Relaxed crystal structures

Bi2WO6 (Aea2), relaxed in HSE06:
{"group": "Aea2", "cell": {"a": 5.49, "b": 16.698, "c": 5.548}, "sites": [["Bi", "8b", 0.0278, 0.174, 0], ["W", "4a", 0, 0, 0.4493], ["O", "8b", 0.0827, 0.105, 0.3729], ["O", "8b", 0.2281, 0.2478, 0.7057], ["O", "8b", 0.2411, 0.4785, 0.1538]]}
